Relaxed structures from a DFT study of Al(iPr-amd)(CH3)2 adsorbed on Al/Ni-terminated NiAl(110)

They can include metastable forms and reference structures, such as a clean host or a free molecule. Learned potentials proposed many of the starting structures, and made any amorphous part.

A slab (Al57C10H23N2Ni56), relaxed in rev-vdW-DF2 with the first 56 atoms held:
148
Lattice="14.112 0 0 -4.704 11.6418 0 0 0 27.5" pbc="T T F"
Ni 0 0 6
Ni 7.056 0 6
Al 4.704 0.832 6
Al 11.76 0.832 6
Ni 2.352 1.663 6
Ni 9.408 1.663 6
Al 0 2.495 6
Al 7.056 2.495 6
Ni 4.704 3.326 6
Ni 11.76 3.326 6
Al 2.352 4.158 6
Al 9.408 4.158 6
Ni 0 4.989 6
Ni 7.056 4.989 6
Al -2.352 5.821 6
Al 4.704 5.821 6
Ni 2.352 6.652 6
Ni 9.408 6.652 6
Al 0 7.484 6
Al 7.056 7.484 6
Ni -2.352 8.316 6
Ni 4.704 8.316 6
Al 2.352 9.147 6
Al 9.408 9.147 6
Ni 0 9.979 6
Ni 7.056 9.979 6
Al -2.352 10.81 6
Al 4.704 10.81 6
Ni 3.528 0 8.037
Ni 10.584 0 8.037
Al 1.176 0.832 8.037
Al 8.232 0.832 8.037
Ni 5.88 1.663 8.037
Ni 12.936 1.663 8.037
Al 3.528 2.495 8.037
Al 10.584 2.495 8.037
Ni 1.176 3.326 8.037
Ni 8.232 3.326 8.037
Al -1.176 4.158 8.037
Al 5.88 4.158 8.037
Ni 3.528 4.989 8.037
Ni 10.584 4.989 8.037
Al 1.176 5.821 8.037
Al 8.232 5.821 8.037
Ni -1.176 6.652 8.037
Ni 5.88 6.652 8.037
Al 3.528 7.484 8.037
Al 10.584 7.484 8.037
Ni 1.176 8.316 8.037
Ni 8.232 8.316 8.037
Al -1.176 9.147 8.037
Al 5.88 9.147 8.037
Ni -3.528 9.979 8.037
Ni 3.528 9.979 8.037
Al 1.176 10.81 8.037
Al 8.232 10.81 8.037
Ni 7.056 0.01 10.038
Ni 9.407 1.668 10.046
Ni 11.756 3.32 10.044
Al 2.356 4.16 10.05
Ni -0.002 4.982 10.026
Ni 7.055 4.992 10.039
Ni 2.36 6.654 10.046
Ni 9.403 6.652 10.044
Ni -2.361 8.312 10.028
Ni 4.704 8.32 10.039
Ni 0.006 9.979 10.015
Ni 7.041 9.978 10.03
Ni 0.023 0.015 10.08
Al 4.705 0.84 10.051
Al 11.759 0.831 10.071
Al 0.001 2.494 10.077
Al 7.053 2.503 10.071
Ni 4.683 3.319 10.066
Al 9.407 4.159 10.075
Al 4.708 5.822 10.07
Al 11.753 5.818 10.069
Al -0.007 7.49 10.062
Al 7.051 7.484 10.071
Al 9.392 9.146 10.05
Al 2.356 9.154 10.067
Al -2.351 10.821 10.072
Al 4.699 10.815 10.07
Ni 2.351 1.683 10.173
Ni 3.569 0.018 11.952
Ni 10.564 0.006 11.995
Ni 5.848 1.668 11.985
Ni 12.949 1.657 11.997
Ni 8.228 3.332 11.998
Ni 1.181 3.405 12.003
Ni 3.507 4.981 11.983
Ni 10.582 4.992 12.001
Ni -1.198 6.67 11.981
Ni 5.876 6.662 12
Ni 1.176 8.325 11.979
Ni 8.226 8.319 11.99
Ni -3.565 9.973 11.951
Ni 3.525 9.988 11.997
Al 1.145 5.854 12.128
Al 8.199 10.816 12.14
Al 8.22 0.842 12.185
Al 10.586 2.497 12.201
Al -1.178 4.168 12.18
Al 5.874 4.17 12.161
Al 8.225 5.824 12.201
Al 3.532 7.497 12.174
Al 10.574 7.489 12.186
Al -1.179 9.162 12.153
Al 5.877 9.153 12.201
Al 1.175 10.806 12.18
Al 1.218 0.883 12.449
Al 3.502 2.503 12.509
H -3.831 10.455 13.988
N 1.723 0.618 14.416
H 5.668 1.541 14.385
Al 1.598 3.94 14.395
N 3.123 2.494 14.629
H 4.681 3.822 14.641
H 1.577 6.532 14.734
C -3.582 10.997 14.938
H 13.201 0.127 15.02
H 3.231 5.978 15.015
H -0.456 2.411 15.139
C 2.463 1.392 15.179
C 2.174 5.706 15.163
H -1.616 10.091 15.185
C 4.364 3.018 15.334
C 5.487 1.985 15.378
H -0.721 4.144 15.399
C 0.032 3.337 15.471
H -2.989 9.016 15.517
C -2.615 10.044 15.646
C 9.19 11.183 15.644
H 6.421 2.475 15.695
H 8.737 10.194 15.814
H 5.28 1.169 16.086
H 1.955 5.716 16.247
H 0.28 3.242 16.545
H 13.977 0.051 16.615
C 2.536 1.187 16.669
C 4.219 3.694 16.711
H -2.513 10.222 16.725
H 3.256 4.196 16.845
H 4.999 4.467 16.791
H 1.736 0.537 17.021
H 3.498 0.756 16.979
H 2.423 2.154 17.169
H 4.375 2.989 17.538

A slab (Al57C10H23N2Ni56), relaxed in rev-vdW-DF2 with the first 56 atoms held:
148
Lattice="14.112 0 0 -4.704 11.6418 0 0 0 27.5" pbc="T T F"
Ni 0 0 6
Ni 7.056 0 6
Al 4.704 0.832 6
Al 11.76 0.832 6
Ni 2.352 1.663 6
Ni 9.408 1.663 6
Al 0 2.495 6
Al 7.056 2.495 6
Ni 4.704 3.326 6
Ni 11.76 3.326 6
Al 2.352 4.158 6
Al 9.408 4.158 6
Ni 0 4.989 6
Ni 7.056 4.989 6
Al -2.352 5.821 6
Al 4.704 5.821 6
Ni 2.352 6.652 6
Ni 9.408 6.652 6
Al 0 7.484 6
Al 7.056 7.484 6
Ni -2.352 8.316 6
Ni 4.704 8.316 6
Al 2.352 9.147 6
Al 9.408 9.147 6
Ni 0 9.979 6
Ni 7.056 9.979 6
Al -2.352 10.81 6
Al 4.704 10.81 6
Ni 3.528 0 8.037
Ni 10.584 0 8.037
Al 1.176 0.832 8.037
Al 8.232 0.832 8.037
Ni 5.88 1.663 8.037
Ni 12.936 1.663 8.037
Al 3.528 2.495 8.037
Al 10.584 2.495 8.037
Ni 1.176 3.326 8.037
Ni 8.232 3.326 8.037
Al -1.176 4.158 8.037
Al 5.88 4.158 8.037
Ni 3.528 4.989 8.037
Ni 10.584 4.989 8.037
Al 1.176 5.821 8.037
Al 8.232 5.821 8.037
Ni -1.176 6.652 8.037
Ni 5.88 6.652 8.037
Al 3.528 7.484 8.037
Al 10.584 7.484 8.037
Ni 1.176 8.316 8.037
Ni 8.232 8.316 8.037
Al -1.176 9.147 8.037
Al 5.88 9.147 8.037
Ni -3.528 9.979 8.037
Ni 3.528 9.979 8.037
Al 1.176 10.81 8.037
Al 8.232 10.81 8.037
Ni 14.109 0 10.038
Ni 2.351 1.666 10.037
Ni 9.411 1.666 10.038
Ni 4.704 3.328 10.042
Ni 11.759 3.326 10.045
Ni -0.002 4.988 10.041
Ni 7.055 4.99 10.044
Ni 2.353 6.652 10.039
Ni 9.408 6.652 10.043
Ni -2.35 8.317 10.049
Ni 4.707 8.317 10.042
Ni 7.056 9.978 10.044
Ni 2.35 11.64 10.035
Al 4.707 0.833 10.068
Al 11.76 0.831 10.075
Al -0.001 2.494 10.075
Al 7.055 2.496 10.073
Al 2.351 4.159 10.075
Al 9.408 4.159 10.074
Al 4.705 5.821 10.075
Al 11.758 5.82 10.073
Al 0 7.482 10.072
Al 7.056 7.483 10.076
Al 2.354 9.149 10.071
Al 9.406 9.145 10.07
Ni -0.003 9.977 10.053
Al -2.354 10.811 10.073
Al 4.706 10.81 10.073
Ni 3.536 0.002 11.986
Ni 10.585 -0.001 11.999
Ni 5.876 1.662 11.998
Ni 12.936 1.663 11.999
Ni 1.175 3.325 11.997
Ni 8.232 3.326 11.998
Ni 3.528 4.989 11.999
Ni 10.584 4.988 11.999
Ni -1.176 6.654 11.993
Ni 5.881 6.651 12.001
Ni 1.176 8.316 11.989
Ni 8.233 8.316 11.998
Ni -3.531 9.975 11.988
Ni 3.532 9.976 12
Al 1.177 0.829 12.191
Al 8.232 0.831 12.162
Al 3.526 2.495 12.19
Al 10.583 2.493 12.2
Al -1.175 4.159 12.199
Al 5.88 4.157 12.201
Al 1.175 5.82 12.196
Al 8.232 5.821 12.201
Al 3.529 7.482 12.187
Al 10.582 7.481 12.201
Al -1.18 9.141 12.239
Al 5.882 9.146 12.202
Al 1.186 10.812 12.2
Al 8.233 10.811 12.201
H -1.055 10.078 14.475
H 2.048 7.835 15.039
H -0.707 8.39 14.999
H 8.527 0.247 15.116
H 3.082 1.074 15.127
H 7.428 1.662 15.081
H 3.685 9.712 15.078
H 5.33 2.144 15.199
C -1.084 9.373 15.33
H -2.139 9.255 15.622
C 7.76 0.8 15.677
H 3.619 7.309 15.707
H 2.99 2.717 15.819
C 2.747 7.958 15.881
C 3.382 1.701 15.981
C 3.172 9.418 16.02
C 1.902 11.556 16.035
C 4.902 1.717 16.132
N 1.972 10.225 16.179
N 5.36 0.345 16.278
H 8.232 1.189 16.594
Al 0.102 10.17 16.712
H 2.244 7.616 16.801
H 2.911 1.293 16.891
H 5.044 8.964 17.037
H 4.962 3.63 17.171
C 4.152 9.591 17.186
C 5.326 2.601 17.31
H 4.485 10.634 17.287
H 6.419 2.639 17.416
H 3.671 9.294 18.131
H 4.905 2.206 18.248
C -0.23 9.802 18.614
H -0.181 8.723 18.836
H -1.23 10.142 18.931
H 0.506 10.304 19.262

A slab (Al57C10H23N2Ni56), relaxed in rev-vdW-DF2 with the first 56 atoms held:
148
Lattice="14.112 0 0 -4.704 11.6418 0 0 0 27.5" pbc="T T F"
Ni 0 0 6
Ni 7.056 0 6
Al 4.704 0.832 6
Al 11.76 0.832 6
Ni 2.352 1.663 6
Ni 9.408 1.663 6
Al 0 2.495 6
Al 7.056 2.495 6
Ni 4.704 3.326 6
Ni 11.76 3.326 6
Al 2.352 4.158 6
Al 9.408 4.158 6
Ni 0 4.989 6
Ni 7.056 4.989 6
Al -2.352 5.821 6
Al 4.704 5.821 6
Ni 2.352 6.652 6
Ni 9.408 6.652 6
Al 0 7.484 6
Al 7.056 7.484 6
Ni -2.352 8.316 6
Ni 4.704 8.316 6
Al 2.352 9.147 6
Al 9.408 9.147 6
Ni 0 9.979 6
Ni 7.056 9.979 6
Al -2.352 10.81 6
Al 4.704 10.81 6
Ni 3.528 0 8.037
Ni 10.584 0 8.037
Al 1.176 0.832 8.037
Al 8.232 0.832 8.037
Ni 5.88 1.663 8.037
Ni 12.936 1.663 8.037
Al 3.528 2.495 8.037
Al 10.584 2.495 8.037
Ni 1.176 3.326 8.037
Ni 8.232 3.326 8.037
Al -1.176 4.158 8.037
Al 5.88 4.158 8.037
Ni 3.528 4.989 8.037
Ni 10.584 4.989 8.037
Al 1.176 5.821 8.037
Al 8.232 5.821 8.037
Ni -1.176 6.652 8.037
Ni 5.88 6.652 8.037
Al 3.528 7.484 8.037
Al 10.584 7.484 8.037
Ni 1.176 8.316 8.037
Ni 8.232 8.316 8.037
Al -1.176 9.147 8.037
Al 5.88 9.147 8.037
Ni -3.528 9.979 8.037
Ni 3.528 9.979 8.037
Al 1.176 10.81 8.037
Al 8.232 10.81 8.037
Ni 7.055 0 10.043
Ni 9.408 1.664 10.043
Ni 4.706 3.33 10.037
Ni 11.759 3.326 10.045
Ni -0.001 4.986 10.041
Ni 7.057 4.99 10.044
Ni 2.352 6.654 10.041
Ni 9.407 6.651 10.041
Ni -2.351 8.315 10.04
Ni 4.707 8.319 10.04
Ni 0.001 9.977 10.036
Ni 7.055 9.98 10.044
Ni 9.404 11.64 10.038
Al 4.705 0.832 10.073
Al 11.758 0.831 10.075
Ni 2.351 1.661 10.051
Al -0.003 2.494 10.073
Al 7.056 2.495 10.075
Al 2.353 4.159 10.072
Al 9.408 4.157 10.075
Al -2.351 5.82 10.076
Al 4.706 5.822 10.073
Al -0.002 7.483 10.073
Al 7.056 7.484 10.073
Al 2.353 9.15 10.073
Al 9.405 9.146 10.07
Al -2.351 10.81 10.074
Al 4.703 10.811 10.076
Ni 3.524 0.011 11.997
Ni 10.583 0 12.001
Ni 5.877 1.661 11.997
Ni 12.932 1.664 11.998
Ni 1.175 3.322 11.994
Ni 8.232 3.326 11.999
Ni 3.53 4.994 11.997
Ni 10.585 4.99 12.001
Ni -1.174 6.654 12.005
Ni 5.884 6.653 11.998
Ni 1.175 8.314 11.991
Ni 8.232 8.316 11.996
Ni -3.532 9.975 11.988
Ni 3.525 9.98 12.004
Al 1.161 0.831 12.199
Al 8.232 0.831 12.195
Al 3.532 2.51 12.189
Al 10.582 2.495 12.202
Al -1.176 4.158 12.203
Al 5.88 4.158 12.2
Al 1.177 5.815 12.182
Al 8.234 5.821 12.202
Al 3.533 7.485 12.181
Al 10.584 7.483 12.187
Al 5.879 9.148 12.202
Al -1.175 9.15 12.203
Al 1.171 10.808 12.2
Al 8.232 10.81 12.203
H 3.014 0.26 14.425
H 6.128 1.199 15.02
H -1.186 7.201 15.041
H 1.025 7.342 15.029
H -3.248 8.636 15.005
H 2.325 8.566 15.049
H 2.67 10.685 15.256
H 1.538 0.17 15.422
C 2.617 0.402 15.45
C 1.477 8.154 15.614
H 2.721 1.471 15.702
H 10.548 7.026 15.714
C 6.676 0.955 15.944
H 7.666 1.432 15.893
C -3.019 7.971 15.854
C 0.47 9.22 15.918
C -1.516 7.723 15.966
N -0.85 9.015 16.052
N 0.764 10.511 16.127
C 2.101 11.085 16.122
H 1.866 7.726 16.551
Al -1.079 10.854 16.664
H 6.128 1.394 16.795
H -3.397 8.453 16.771
H -1.744 5.864 17.075
C -1.21 6.822 17.168
H -0.137 6.602 17.253
C 2.873 10.751 17.404
H 3.875 11.204 17.382
H 2.993 9.666 17.533
H -1.534 7.311 18.1
H 2.333 11.14 18.281
C -1.326 11.004 18.613
H -2.371 10.815 18.907
H 3.629 0.37 18.984
H -0.696 10.286 19.163

A slab (Al57C10H23N2Ni56), relaxed in rev-vdW-DF2 with the first 56 atoms held:
148
Lattice="14.112 0 0 -4.704 11.6418 0 0 0 27.5" pbc="T T F"
Ni 0 0 6
Ni 7.056 0 6
Al 4.704 0.832 6
Al 11.76 0.832 6
Ni 2.352 1.663 6
Ni 9.408 1.663 6
Al 0 2.495 6
Al 7.056 2.495 6
Ni 4.704 3.326 6
Ni 11.76 3.326 6
Al 2.352 4.158 6
Al 9.408 4.158 6
Ni 0 4.989 6
Ni 7.056 4.989 6
Al -2.352 5.821 6
Al 4.704 5.821 6
Ni 2.352 6.652 6
Ni 9.408 6.652 6
Al 0 7.484 6
Al 7.056 7.484 6
Ni -2.352 8.316 6
Ni 4.704 8.316 6
Al 2.352 9.147 6
Al 9.408 9.147 6
Ni 0 9.979 6
Ni 7.056 9.979 6
Al -2.352 10.81 6
Al 4.704 10.81 6
Ni 3.528 0 8.037
Ni 10.584 0 8.037
Al 1.176 0.832 8.037
Al 8.232 0.832 8.037
Ni 5.88 1.663 8.037
Ni 12.936 1.663 8.037
Al 3.528 2.495 8.037
Al 10.584 2.495 8.037
Ni 1.176 3.326 8.037
Ni 8.232 3.326 8.037
Al -1.176 4.158 8.037
Al 5.88 4.158 8.037
Ni 3.528 4.989 8.037
Ni 10.584 4.989 8.037
Al 1.176 5.821 8.037
Al 8.232 5.821 8.037
Ni -1.176 6.652 8.037
Ni 5.88 6.652 8.037
Al 3.528 7.484 8.037
Al 10.584 7.484 8.037
Ni 1.176 8.316 8.037
Ni 8.232 8.316 8.037
Al -1.176 9.147 8.037
Al 5.88 9.147 8.037
Ni -3.528 9.979 8.037
Ni 3.528 9.979 8.037
Al 1.176 10.81 8.037
Al 8.232 10.81 8.037
Ni 7.056 0.001 10.042
Ni 2.354 1.667 10.037
Ni 9.407 1.664 10.045
Ni 4.705 3.327 10.044
Ni 11.758 3.323 10.04
Ni 0 4.991 10.041
Ni 7.055 4.988 10.042
Ni 2.355 6.656 10.04
Ni 9.409 6.653 10.041
Ni -2.351 8.313 10.037
Ni 4.703 8.316 10.044
Ni -0.002 9.979 10.042
Ni 7.052 9.977 10.036
Al 4.705 0.833 10.073
Al 11.757 0.83 10.073
Al 0.001 2.496 10.072
Al 7.056 2.495 10.075
Al 2.354 4.159 10.073
Al 9.409 4.158 10.076
Al 4.704 5.821 10.074
Al 11.758 5.82 10.073
Al 0.001 7.487 10.073
Al 7.054 7.483 10.072
Al 2.351 9.148 10.076
Al 9.409 9.147 10.075
Al -2.352 10.81 10.074
Al 4.702 10.81 10.075
Ni -4.704 11.641 10.051
Ni 3.528 -0.001 11.994
Ni 10.579 0.001 11.998
Ni 5.88 1.664 11.998
Ni 12.935 1.66 11.994
Ni 1.178 3.331 11.997
Ni 8.232 3.327 12.001
Ni 3.532 4.99 11.998
Ni 10.585 4.991 12.005
Ni -1.176 6.652 11.991
Ni 5.88 6.652 11.997
Ni 1.174 8.317 12.004
Ni 8.231 8.313 11.991
Ni -3.534 9.989 12.001
Ni 3.527 9.979 12.001
Al 1.181 0.847 12.19
Al 8.229 0.832 12.202
Al 3.528 2.494 12.201
Al 10.584 2.495 12.203
Al -1.176 4.152 12.181
Al 5.882 4.158 12.202
Al 1.182 5.822 12.18
Al 8.232 5.82 12.189
Al 3.527 7.485 12.202
Al 10.586 7.487 12.203
Al -1.179 9.146 12.203
Al 5.881 9.147 12.202
Al 1.176 10.81 12.191
Al 8.215 10.81 12.193
H -3.825 10.301 14.41
H -1.394 5.615 15.038
H 0.013 6.716 15.049
H 8.589 7.243 15.013
H -0.545 11.087 15.013
H 10.521 5.644 15.113
H 0.525 8.826 15.175
H 8.908 10.481 15.525
C -4.105 10.555 15.452
C -0.868 6.386 15.617
H -3.833 11.612 15.619
H 8.132 5.696 15.781
H 1.041 11.168 15.829
C 8.758 6.595 15.888
C -1.773 7.54 15.914
C 0.015 10.779 15.911
C 10.233 6.221 16.018
N 11.009 7.452 16.07
N -1.367 8.805 16.095
C 0.016 9.259 16.063
H -0.517 5.929 16.556
Al -3.164 9.31 16.662
H 8.422 7.141 16.786
H -0.46 11.25 16.788
H 9.846 4.426 17.188
H 11.509 5.032 17.349
C 10.458 5.338 17.251
C 0.79 8.841 17.319
H 1.827 9.208 17.273
H 0.822 7.748 17.431
H 10.175 5.886 18.163
H 0.31 9.263 18.215
C -3.35 9.503 18.614
H 9.712 9.408 18.938
H -3.004 10.49 18.964
H -2.77 8.741 19.158
